Relaxed structures from a DFT study of these cases:
- H2 adsorbed on β-Si3N4(0001) with 6.0 OH and 6.0 NH per nm², carrying the product of O-H* + Ru(tmm)(CO)3 → O-Ru(CO)3(tmm·H)*
- the reaction Ru(CO)3(tmm·H)* + H2 → RuH(CO)3(tmm·H)* + H* (with that H on an atom that held the fragment) on β-Si3N4(0001) with 6.0 OH and 6.0 NH per nm², carrying the product of O-H* + Ru(tmm)(CO)3 → O-Ru(CO)3(tmm·H)*
- the reaction Ru(CO)3(tmm·H)* + H2 → Ru(CO)2(tmm·H)(H2)* + CO on β-Si3N4(0001) with 6.0 OH and 6.0 NH per nm², carrying the product of O-H* + Ru(tmm)(CO)3 → O-Ru(CO)3(tmm·H)*
- the reaction Ru(CO)3(tmm·H)* + H2 → RuH(CO)3* + tmm·H2 on β-Si3N4(0001) with 6.0 OH and 6.0 NH per nm², carrying the product of O-H* + Ru(tmm)(CO)3 → O-Ru(CO)3(tmm·H)*

They can include metastable forms and reference structures, such as a clean host or a free molecule. Learned potentials proposed many of the starting structures, and made any amorphous part.

A slab (C7H44N60O12RuSi45), relaxed in r2SCAN+rVV10 with the first 60 atoms held:
169
Lattice="13.1581 0 0 -6.5791 11.3953 0 0 0 27.5" pbc="T T F"
H 10.907 0.976 6
H 6.859 1.361 6
H 1.971 1.461 6
H 4.328 4.775 6
H 0.28 5.159 6
H 8.55 5.26 6
H -2.251 8.573 6
H 6.859 8.958 6
H 1.971 9.058 6
H 4.546 1.866 6.36
H -0.657 2.727 6.36
H 9.269 3.005 6.359
H -2.033 5.664 6.36
H 5.922 6.525 6.36
H 2.689 6.803 6.359
H 4.546 9.463 6.36
H -0.657 10.323 6.36
H -3.89 10.602 6.359
N 8.772 0 7.197
Si 10.487 0.212 7.197
Si 7.731 1.379 7.197
Si 1.52 2.207 7.197
N -0.203 2.392 7.197
N 4.609 2.426 7.197
N 8.752 2.779 7.197
N 2.193 3.798 7.197
Si 3.908 4.011 7.197
Si 1.152 5.177 7.197
Si 8.099 6.006 7.197
N -1.97 6.225 7.197
N 6.376 6.191 7.197
N 2.173 6.577 7.197
N -4.386 7.597 7.197
Si -2.672 7.809 7.197
Si 7.731 8.975 7.197
Si 1.52 9.804 7.197
N -0.203 9.989 7.197
N 4.609 10.023 7.197
N -4.406 10.375 7.197
N 4.386 0 8.649
N 10.985 1.02 8.649
N 1.97 1.372 8.649
N 6.783 1.406 8.649
Si 5.059 1.591 8.649
Si -1.152 2.42 8.649
Si 9.251 3.586 8.649
N -2.193 3.799 8.649
N 4.406 4.818 8.649
N 0.203 5.205 8.649
N 8.549 5.171 8.649
Si -1.52 5.389 8.649
Si 5.427 6.218 8.649
Si 2.672 7.384 8.649
N 4.386 7.597 8.649
N -2.173 8.617 8.649
N 1.97 8.969 8.649
N 6.782 9.003 8.649
Si 5.059 9.188 8.649
Si -1.152 10.017 8.649
Si -3.908 11.183 8.649
N 8.771 0.001 10.123
Si 10.493 0.196 10.096
Si 7.738 1.392 10.098
Si 1.513 2.21 10.118
N -0.216 2.391 10.102
N 4.613 2.412 10.095
N 8.764 2.791 10.099
N 2.195 3.803 10.119
Si 3.914 3.998 10.093
Si 1.161 5.19 10.092
Si 8.085 6.008 10.097
N -1.972 6.206 10.093
N 6.36 6.194 10.096
N 2.183 6.592 10.099
N -4.385 7.596 10.118
Si -2.667 7.797 10.099
Si 7.736 8.985 10.1
Si 1.5 9.808 10.097
N -0.224 9.995 10.101
N 4.612 10.003 10.098
N -4.401 10.392 10.107
N 11.001 0.985 11.549
N 6.795 1.436 11.55
N 4.424 4.795 11.54
N 0.212 5.232 11.536
N 8.52 5.173 11.55
Si -1.511 5.376 11.548
N 6.79 8.975 11.543
N 4.379 0.005 11.644
N 1.961 1.407 11.59
Si 5.07 1.584 11.554
Si -1.155 2.395 11.566
Si 9.245 3.602 11.562
Si 5.416 6.21 11.555
Si 2.658 7.408 11.561
N -2.168 8.592 11.554
N 1.935 8.977 11.552
Si 5.079 9.174 11.557
Si -1.179 10.007 11.562
Si -3.93 11.214 11.573
N 10.967 3.785 11.654
N 4.377 7.592 11.658
N -2.044 6.219 12.944
N -4.471 10.371 12.944
Si 10.463 0.207 13.008
Si 7.726 1.364 13.016
N -0.169 2.428 12.989
N 4.552 2.435 12.965
N 8.764 2.731 12.971
Si 3.894 4.023 12.998
Si 1.142 5.172 12.996
Si 8.119 6.027 13.013
N 6.412 6.228 12.967
N 2.166 6.548 12.972
Si -2.685 7.816 13.024
Si 7.733 8.977 13.017
Si 1.524 9.817 13.017
N -0.179 10.024 12.968
N 4.553 10.024 12.96
Si 1.548 2.211 13.098
N 2.193 3.83 13.142
N 8.763 0.001 13.153
N -4.386 7.61 13.153
H 4.021 1.823 13.59
H 9.54 2.629 13.626
H -0.482 3.183 13.6
H -2.516 5.599 13.601
H 2.939 6.447 13.629
H 6.112 6.956 13.616
H 4.094 9.4 13.623
H -0.491 10.732 13.632
H -4.395 10.944 13.784
H 11.849 1.424 14.138
H 5.969 1.961 14.14
H 5.327 5.203 14.138
H 8.452 4.234 14.221
H -0.619 5.745 14.16
H 1.853 8.036 14.246
H -1.227 8.933 14.181
H 6.029 9.587 14.239
O 10.953 1.07 14.299
O 6.721 1.359 14.306
O 4.422 4.871 14.29
O 0.129 5.131 14.282
O 8.629 5.186 14.317
O -2.11 8.56 14.346
O 2.036 8.987 14.327
O 6.76 8.955 14.333
O 2.068 1.455 14.421
H 4.217 0.08 14.963
H -3.541 10.234 15.453
C -2.802 10.944 15.806
C 2.218 4.089 16.05
C -0.059 2.464 16.248
O 2.383 5.211 16.154
O -1.165 2.729 16.333
H -2.005 10.358 16.274
Ru 1.841 2.231 16.419
H 4.8 1.892 16.522
C 3.248 0.458 16.857
H -5.14 10.725 17.033
C 3.929 1.664 17.127
C 1.988 0.177 17.427
H 3.959 2.079 18.127
H 4.575 4.836 18.117
C 1.632 2.811 18.167
H 1.777 0.415 18.463
H 4.488 4.664 18.835
O 1.493 3.183 19.24

A slab (C7H42N60O12RuSi45), relaxed in r2SCAN+rVV10 with the first 60 atoms held:
167
Lattice="13.1581 0 0 -6.5791 11.3953 0 0 0 27.5" pbc="T T F"
H 10.907 0.976 6
H 6.859 1.361 6
H 1.971 1.461 6
H 4.328 4.775 6
H 0.28 5.159 6
H 8.55 5.26 6
H -2.251 8.573 6
H 6.859 8.958 6
H 1.971 9.058 6
H 4.546 1.866 6.36
H -0.657 2.727 6.36
H 9.269 3.005 6.359
H -2.033 5.664 6.36
H 5.922 6.525 6.36
H 2.689 6.803 6.359
H 4.546 9.463 6.36
H -0.657 10.323 6.36
H -3.89 10.602 6.359
N 8.772 0 7.197
Si 10.487 0.212 7.197
Si 7.731 1.379 7.197
Si 1.52 2.207 7.197
N -0.203 2.392 7.197
N 4.609 2.426 7.197
N 8.752 2.779 7.197
N 2.193 3.798 7.197
Si 3.908 4.011 7.197
Si 1.152 5.177 7.197
Si 8.099 6.006 7.197
N -1.97 6.225 7.197
N 6.376 6.191 7.197
N 2.173 6.577 7.197
N -4.386 7.597 7.197
Si -2.672 7.809 7.197
Si 7.731 8.975 7.197
Si 1.52 9.804 7.197
N -0.203 9.989 7.197
N 4.609 10.023 7.197
N -4.406 10.375 7.197
N 4.386 0 8.649
N 10.985 1.02 8.649
N 1.97 1.372 8.649
N 6.783 1.406 8.649
Si 5.059 1.591 8.649
Si -1.152 2.42 8.649
Si 9.251 3.586 8.649
N -2.193 3.799 8.649
N 4.406 4.818 8.649
N 0.203 5.205 8.649
N 8.549 5.171 8.649
Si -1.52 5.389 8.649
Si 5.427 6.218 8.649
Si 2.672 7.384 8.649
N 4.386 7.597 8.649
N -2.173 8.617 8.649
N 1.97 8.969 8.649
N 6.782 9.003 8.649
Si 5.059 9.188 8.649
Si -1.152 10.017 8.649
Si -3.908 11.183 8.649
N 8.771 0.001 10.123
Si 10.493 0.196 10.096
Si 7.738 1.392 10.098
Si 1.514 2.21 10.118
N -0.215 2.392 10.102
N 4.613 2.411 10.095
N 8.764 2.791 10.099
N 2.195 3.804 10.119
Si 3.914 3.998 10.093
Si 1.161 5.19 10.093
Si 8.086 6.008 10.097
N -1.971 6.207 10.093
N 6.36 6.194 10.096
N 2.183 6.593 10.1
N -4.385 7.596 10.117
Si -2.667 7.797 10.1
Si 7.736 8.984 10.099
Si 1.5 9.808 10.097
N -0.224 9.995 10.102
N 4.612 10.003 10.099
N -4.402 10.392 10.106
N 11.001 0.987 11.549
N 6.795 1.435 11.55
N 4.424 4.795 11.54
N 0.212 5.233 11.537
N 8.521 5.173 11.549
Si -1.511 5.377 11.549
N 6.79 8.971 11.542
N 4.377 0.004 11.646
N 1.961 1.408 11.59
Si 5.07 1.583 11.555
Si -1.154 2.396 11.566
Si 9.246 3.602 11.561
Si 5.417 6.209 11.556
Si 2.659 7.408 11.561
N -2.169 8.593 11.554
N 1.936 8.977 11.551
Si 5.08 9.174 11.557
Si -1.179 10.008 11.562
Si -3.932 11.214 11.574
N 10.968 3.786 11.654
N 4.378 7.592 11.659
N -2.043 6.22 12.944
N -4.483 10.374 12.944
Si 10.466 0.208 13.007
Si 7.727 1.364 13.016
N -0.169 2.429 12.989
N 4.553 2.436 12.966
N 8.763 2.733 12.971
Si 3.894 4.024 12.997
Si 1.142 5.173 12.996
Si 8.12 6.027 13.013
N 6.413 6.224 12.967
N 2.167 6.549 12.973
Si -2.685 7.817 13.025
Si 7.73 8.975 13.017
Si 1.525 9.817 13.017
N -0.177 10.024 12.968
N 4.562 10.027 12.962
Si 1.548 2.212 13.097
N 2.193 3.831 13.141
N 8.765 0.001 13.153
N -4.386 7.61 13.153
H 4.022 1.824 13.591
H 9.539 2.63 13.625
H -0.482 3.184 13.599
H -2.514 5.6 13.602
H 2.94 6.446 13.629
H 6.113 6.95 13.618
H 4.1 9.403 13.623
H -0.49 10.732 13.632
H -4.404 10.946 13.785
H 11.85 1.426 14.137
H 5.969 1.96 14.138
H 5.324 5.202 14.144
H 8.453 4.235 14.223
H -0.616 5.747 14.165
H 1.856 8.036 14.243
H -1.226 8.933 14.181
H 6.029 9.584 14.241
O 10.954 1.072 14.298
O 6.721 1.358 14.305
O 4.417 4.872 14.29
O 0.132 5.132 14.284
O 8.631 5.186 14.317
O -2.11 8.562 14.346
O 6.759 8.95 14.335
O 2.038 8.987 14.326
O 2.068 1.456 14.42
H 4.226 0.099 14.965
H -3.524 10.242 15.446
C -2.791 10.956 15.805
C 2.217 4.084 16.063
C -0.069 2.464 16.24
O 2.395 5.203 16.178
O -1.172 2.738 16.321
H -1.991 10.375 16.273
Ru 1.83 2.225 16.419
H 4.789 1.909 16.529
C 3.248 0.462 16.857
H -5.13 10.714 17.024
C 3.919 1.673 17.133
C 1.989 0.169 17.423
H 3.944 2.084 18.134
C 1.603 2.793 18.168
H 1.772 0.402 18.458
O 1.45 3.155 19.242

A slab (C3H36N60O12RuSi45), relaxed in r2SCAN+rVV10 with the first 60 atoms held:
157
Lattice="13.1581 0 0 -6.5791 11.3953 0 0 0 27.5" pbc="T T F"
H 10.907 0.976 6
H 6.859 1.361 6
H 1.971 1.461 6
H 4.328 4.775 6
H 0.28 5.159 6
H 8.55 5.26 6
H -2.251 8.573 6
H 6.859 8.958 6
H 1.971 9.058 6
H 4.546 1.866 6.36
H -0.657 2.727 6.36
H 9.269 3.005 6.359
H -2.033 5.664 6.36
H 5.922 6.525 6.36
H 2.689 6.803 6.359
H 4.546 9.463 6.36
H -0.657 10.323 6.36
H -3.89 10.602 6.359
N 8.772 0 7.197
Si 10.487 0.212 7.197
Si 7.731 1.379 7.197
Si 1.52 2.207 7.197
N -0.203 2.392 7.197
N 4.609 2.426 7.197
N 8.752 2.779 7.197
N 2.193 3.798 7.197
Si 3.908 4.011 7.197
Si 1.152 5.177 7.197
Si 8.099 6.006 7.197
N -1.97 6.225 7.197
N 6.376 6.191 7.197
N 2.173 6.577 7.197
N -4.386 7.597 7.197
Si -2.672 7.809 7.197
Si 7.731 8.975 7.197
Si 1.52 9.804 7.197
N -0.203 9.989 7.197
N 4.609 10.023 7.197
N -4.406 10.375 7.197
N 4.386 0 8.649
N 10.985 1.02 8.649
N 1.97 1.372 8.649
N 6.783 1.406 8.649
Si 5.059 1.591 8.649
Si -1.152 2.42 8.649
Si 9.251 3.586 8.649
N -2.193 3.799 8.649
N 4.406 4.818 8.649
N 0.203 5.205 8.649
N 8.549 5.171 8.649
Si -1.52 5.389 8.649
Si 5.427 6.218 8.649
Si 2.672 7.384 8.649
N 4.386 7.597 8.649
N -2.173 8.617 8.649
N 1.97 8.969 8.649
N 6.782 9.003 8.649
Si 5.059 9.188 8.649
Si -1.152 10.017 8.649
Si -3.908 11.183 8.649
N 8.772 0 10.123
Si 10.494 0.197 10.098
Si 7.741 1.391 10.098
Si 1.511 2.213 10.1
N -0.217 2.397 10.101
N 4.615 2.413 10.096
N 8.769 2.789 10.099
N 2.194 3.805 10.119
Si 3.914 3.999 10.095
Si 1.16 5.192 10.096
Si 8.085 6.006 10.098
N -1.967 6.207 10.098
N 6.358 6.191 10.099
N 2.183 6.593 10.101
N -4.384 7.594 10.116
Si -2.665 7.797 10.101
Si 7.738 8.981 10.097
Si 1.501 9.807 10.098
N -0.224 9.995 10.102
N 4.613 10.004 10.099
N -4.4 10.388 10.101
N 11 0.993 11.55
N 6.799 1.432 11.549
N 4.417 4.795 11.547
N 0.216 5.23 11.546
N 8.52 5.168 11.549
N 6.791 8.977 11.538
N 1.966 1.396 11.551
Si 5.077 1.583 11.554
Si -1.158 2.402 11.565
Si 9.248 3.602 11.563
Si -1.507 5.39 11.563
Si 5.416 6.207 11.562
Si 2.661 7.408 11.563
N -2.166 8.592 11.554
N 1.939 8.976 11.552
Si 5.08 9.177 11.559
Si -1.174 10.004 11.567
Si -3.926 11.2 11.568
N 4.381 0.004 11.654
N -2.188 3.796 11.666
N 4.38 7.593 11.664
N -4.457 10.329 12.925
Si 10.473 0.217 13.015
Si 7.731 1.36 13.016
Si 1.551 2.207 13.026
N -0.16 2.417 12.981
N 4.563 2.443 12.963
N 8.765 2.729 12.969
Si 3.889 4.022 13.005
Si 1.147 5.166 13.006
Si 8.114 6.01 13.017
N -2.02 6.246 12.966
N 6.405 6.206 12.976
N 2.171 6.541 12.973
Si -2.699 7.835 13.03
Si 7.725 8.952 13.011
Si 1.532 9.818 13.019
N -0.17 10.022 12.968
N 4.566 10.036 12.962
N 2.19 3.812 13.145
N 8.764 7.588 13.144
N 8.773 0.002 13.155
H 4.076 1.81 13.597
H 9.538 2.631 13.627
H -0.455 3.164 13.611
H -2.494 5.626 13.623
H 2.943 6.448 13.633
H 6.112 6.935 13.628
H 4.116 9.414 13.633
H -0.49 10.716 13.642
H -4.127 10.708 13.806
H 11.864 1.424 14.159
H 6.002 1.97 14.186
H 8.453 4.221 14.23
H 5.268 5.199 14.227
H -0.582 5.743 14.217
H 1.857 8.038 14.247
O 10.96 1.088 14.308
O 6.737 1.345 14.313
O 2.084 1.366 14.299
O 4.357 4.869 14.324
O 0.159 5.117 14.31
O 8.634 5.171 14.319
O 6.75 8.909 14.323
H -1.3 8.962 14.273
O 2.051 8.986 14.325
H 6.049 9.576 14.268
O -2.212 8.647 14.353
Ru 1.901 1.539 16.268
C 2.125 3.586 16.319
H -4.837 11.326 16.253
O 2.195 4.678 16.604
C 0.205 1.514 16.919
O 12.286 1.486 17.302
C 2.43 1.361 18.051
O 2.788 1.204 19.125

A slab (C3H36N60O12RuSi45), relaxed in r2SCAN+rVV10 with the first 60 atoms held:
157
Lattice="13.1581 0 0 -6.5791 11.3953 0 0 0 27.5" pbc="T T F"
H 10.907 0.976 6
H 6.859 1.361 6
H 1.971 1.461 6
H 4.328 4.775 6
H 0.28 5.159 6
H 8.55 5.26 6
H -2.251 8.573 6
H 6.859 8.958 6
H 1.971 9.058 6
H 4.546 1.866 6.36
H -0.657 2.727 6.36
H 9.268 3.005 6.359
H -2.033 5.664 6.36
H 5.922 6.525 6.36
H 2.69 6.803 6.359
H 4.546 9.463 6.36
H -0.657 10.323 6.36
H -3.89 10.602 6.359
N 8.772 0 7.197
Si 10.487 0.212 7.197
Si 7.731 1.378 7.197
Si 1.52 2.207 7.197
N -0.203 2.392 7.197
N 4.609 2.426 7.197
N 8.752 2.779 7.197
N 2.193 3.798 7.197
Si 3.908 4.011 7.197
Si 1.152 5.177 7.197
Si 8.099 6.006 7.197
N -1.97 6.225 7.197
N 6.376 6.19 7.197
N 2.173 6.577 7.197
N -4.386 7.597 7.197
Si -2.672 7.809 7.197
Si 7.731 8.975 7.197
Si 1.52 9.804 7.197
N -0.203 9.989 7.197
N 4.609 10.023 7.197
N -4.406 10.375 7.197
N 4.386 0 8.649
N 10.985 1.02 8.649
N 1.97 1.372 8.649
N 6.782 1.406 8.649
Si 5.059 1.591 8.649
Si -1.152 2.42 8.649
Si 9.251 3.586 8.649
N -2.193 3.798 8.649
N 4.406 4.818 8.649
N 0.203 5.205 8.649
N 8.549 5.171 8.649
Si -1.52 5.39 8.649
Si 5.427 6.218 8.649
Si 2.672 7.384 8.649
N 4.386 7.597 8.649
N -2.173 8.617 8.649
N 1.97 8.969 8.649
N 6.782 9.003 8.649
Si 5.059 9.188 8.649
Si -1.152 10.017 8.649
Si -3.908 11.183 8.649
N 8.773 0 10.123
Si 10.494 0.197 10.098
Si 7.74 1.391 10.099
Si 1.509 2.213 10.098
N -0.219 2.398 10.101
N 4.615 2.411 10.098
N 8.769 2.789 10.1
N 2.193 3.803 10.116
Si 3.914 3.998 10.096
Si 1.16 5.191 10.096
Si 8.085 6.007 10.099
N -1.967 6.207 10.099
N 6.358 6.192 10.1
N 2.184 6.592 10.101
N -4.384 7.595 10.118
Si -2.665 7.797 10.102
Si 7.739 8.983 10.098
Si 1.501 9.807 10.099
N -0.223 9.995 10.102
N 4.613 10.004 10.1
N -4.398 10.388 10.099
N 1.955 1.389 11.548
N 4.416 4.794 11.547
N 0.216 5.229 11.548
N 6.793 8.991 11.542
N 11.001 0.991 11.551
N 6.8 1.431 11.55
Si 5.077 1.586 11.56
Si -1.16 2.403 11.563
Si 9.247 3.602 11.564
N 8.521 5.17 11.55
Si -1.506 5.39 11.565
Si 5.416 6.204 11.563
Si 2.662 7.407 11.563
N -2.163 8.591 11.554
N 1.94 8.975 11.551
Si 5.08 9.177 11.56
Si -1.173 10.005 11.567
Si -3.922 11.201 11.565
N 4.382 0.004 11.656
N -2.189 3.797 11.667
N 4.382 7.593 11.663
N -4.442 10.326 12.926
Si 10.472 0.215 13.015
Si 7.731 1.359 13.018
Si 1.549 2.204 13.022
N -0.164 2.418 12.984
N 4.568 2.443 12.969
N 8.764 2.729 12.97
Si 3.888 4.018 13.006
Si 1.153 5.164 13.006
Si 8.113 6.01 13.019
N -2.016 6.246 12.97
N 6.407 6.207 12.975
N 2.174 6.54 12.973
Si -2.697 7.832 13.029
Si 7.729 8.954 13.013
Si 1.531 9.817 13.019
N -0.17 10.021 12.969
N 4.564 10.032 12.965
N 2.189 3.807 13.131
N 8.765 7.589 13.149
N 8.774 0 13.154
H 4.078 1.815 13.609
H 9.536 2.634 13.63
H -0.452 3.185 13.594
H -2.488 5.626 13.628
H 2.948 6.442 13.629
H 6.107 6.928 13.632
H 4.101 9.409 13.626
H -0.486 10.721 13.641
H -3.969 10.598 13.78
H 11.862 1.441 14.129
H 6.003 1.95 14.218
H 8.449 4.223 14.236
H -0.565 5.743 14.238
H 1.865 8.034 14.238
H 6.028 9.567 14.234
O 10.968 1.085 14.305
O 6.746 1.331 14.32
O 2.122 1.382 14.291
O 4.337 4.875 14.325
O 0.174 5.114 14.318
H 5.254 5.19 14.256
O 8.634 5.173 14.321
O -2.22 8.657 14.348
O 6.751 8.924 14.323
H -1.308 8.977 14.271
O 2.053 8.983 14.322
H 3.579 1.049 16.223
Ru 2.083 1.676 16.249
C 0.208 2.473 16.309
O -0.784 2.97 16.534
C 2.905 3.168 16.904
O 3.436 4.098 17.299
C 2.007 1.116 18.032
O 1.984 0.712 19.1

A slab (C7H44N60O12RuSi45), relaxed in r2SCAN+rVV10 with the first 60 atoms held:
169
Lattice="13.1581 0 0 -6.5791 11.3953 0 0 0 27.5" pbc="T T F"
H 10.907 0.976 6
H 6.859 1.361 6
H 1.971 1.461 6
H 4.328 4.775 6
H 0.28 5.159 6
H 8.55 5.26 6
H -2.251 8.573 6
H 6.859 8.958 6
H 1.971 9.058 6
H 4.546 1.866 6.36
H -0.657 2.727 6.36
H 9.269 3.005 6.359
H -2.033 5.664 6.36
H 5.922 6.525 6.36
H 2.689 6.803 6.359
H 4.546 9.463 6.36
H -0.657 10.323 6.36
H -3.89 10.602 6.359
N 8.772 0 7.197
Si 10.487 0.212 7.197
Si 7.731 1.379 7.197
Si 1.52 2.207 7.197
N -0.203 2.392 7.197
N 4.609 2.426 7.197
N 8.752 2.779 7.197
N 2.193 3.798 7.197
Si 3.908 4.011 7.197
Si 1.152 5.177 7.197
Si 8.099 6.006 7.197
N -1.97 6.225 7.197
N 6.376 6.191 7.197
N 2.173 6.577 7.197
N -4.386 7.597 7.197
Si -2.672 7.809 7.197
Si 7.731 8.975 7.197
Si 1.52 9.804 7.197
N -0.203 9.989 7.197
N 4.609 10.023 7.197
N -4.406 10.375 7.197
N 4.386 0 8.649
N 10.985 1.02 8.649
N 1.97 1.372 8.649
N 6.783 1.406 8.649
Si 5.059 1.591 8.649
Si -1.152 2.42 8.649
Si 9.251 3.586 8.649
N -2.193 3.799 8.649
N 4.406 4.818 8.649
N 0.203 5.205 8.649
N 8.549 5.171 8.649
Si -1.52 5.389 8.649
Si 5.427 6.218 8.649
Si 2.672 7.384 8.649
N 4.386 7.597 8.649
N -2.173 8.617 8.649
N 1.97 8.969 8.649
N 6.782 9.003 8.649
Si 5.059 9.188 8.649
Si -1.152 10.017 8.649
Si -3.908 11.183 8.649
N 8.771 0.001 10.123
Si 10.493 0.196 10.095
Si 7.738 1.392 10.098
Si 1.514 2.21 10.118
N -0.215 2.392 10.101
N 4.613 2.412 10.095
N 8.764 2.791 10.099
N 2.195 3.804 10.119
Si 3.914 3.998 10.093
Si 1.162 5.19 10.093
Si 8.085 6.008 10.097
N -1.971 6.207 10.093
N 6.36 6.194 10.096
N 2.184 6.593 10.1
N -4.385 7.596 10.117
Si -2.667 7.797 10.099
Si 7.736 8.984 10.1
Si 1.5 9.807 10.098
N -0.224 9.995 10.101
N 4.613 10.003 10.099
N -4.401 10.392 10.106
N 10.999 0.988 11.547
N 6.795 1.435 11.55
N 4.424 4.795 11.54
N 0.212 5.232 11.537
N 8.52 5.173 11.549
Si -1.511 5.376 11.548
N 6.791 8.972 11.543
N 4.378 0.004 11.645
N 1.96 1.407 11.59
Si 5.07 1.583 11.555
Si -1.156 2.397 11.564
Si 9.245 3.602 11.561
Si 5.416 6.21 11.556
Si 2.659 7.409 11.562
N -2.168 8.592 11.554
N 1.935 8.977 11.552
Si 5.08 9.175 11.559
Si -1.179 10.007 11.562
Si -3.931 11.214 11.573
N 10.967 3.786 11.653
N 4.378 7.593 11.66
N -2.042 6.219 12.944
N -4.477 10.373 12.944
Si 10.463 0.209 13.004
Si 7.726 1.364 13.016
N -0.171 2.429 12.988
N 4.552 2.435 12.966
N 8.762 2.732 12.971
Si 3.893 4.023 12.998
Si 1.142 5.172 12.997
Si 8.119 6.027 13.012
N 6.412 6.226 12.968
N 2.167 6.548 12.972
Si -2.684 7.816 13.024
Si 7.733 8.976 13.017
Si 1.526 9.816 13.018
N -0.177 10.024 12.968
N 4.561 10.031 12.96
Si 1.546 2.21 13.098
N 2.192 3.828 13.143
N 8.764 0.002 13.153
N -4.385 7.61 13.151
H 4.023 1.822 13.591
H 9.538 2.63 13.625
H -0.482 3.188 13.596
H -2.514 5.599 13.602
H 2.94 6.446 13.63
H 6.111 6.952 13.619
H 4.12 9.408 13.636
H -0.49 10.731 13.632
H -4.4 10.946 13.783
H 11.845 1.436 14.126
H 5.969 1.961 14.142
H 5.322 5.202 14.145
H 8.452 4.236 14.223
H -0.615 5.747 14.166
H 1.855 8.036 14.246
H -1.225 8.933 14.18
O 10.95 1.08 14.292
O 6.721 1.358 14.307
O 4.416 4.872 14.291
O 0.132 5.131 14.285
O 8.631 5.187 14.317
O -2.109 8.561 14.345
O 6.772 8.947 14.342
O 2.036 8.987 14.328
H 6.06 9.604 14.285
O 2.06 1.449 14.421
H 4.212 0.08 14.984
H -3.548 10.226 15.447
C -2.818 10.936 15.816
C 2.211 4.072 16.071
C -0.084 2.463 16.234
O 2.39 5.191 16.186
H 4.807 10.756 16.225
O -1.187 2.741 16.316
H -2.025 10.349 16.291
Ru 1.812 2.214 16.421
H 4.769 1.875 16.569
H 5.071 10.152 16.571
C 3.213 0.438 16.867
H -5.177 10.703 16.998
C 3.889 1.643 17.159
C 1.943 0.151 17.412
H 3.903 2.048 18.163
C 1.577 2.781 18.169
H 1.712 0.378 18.445
O 1.423 3.146 19.242
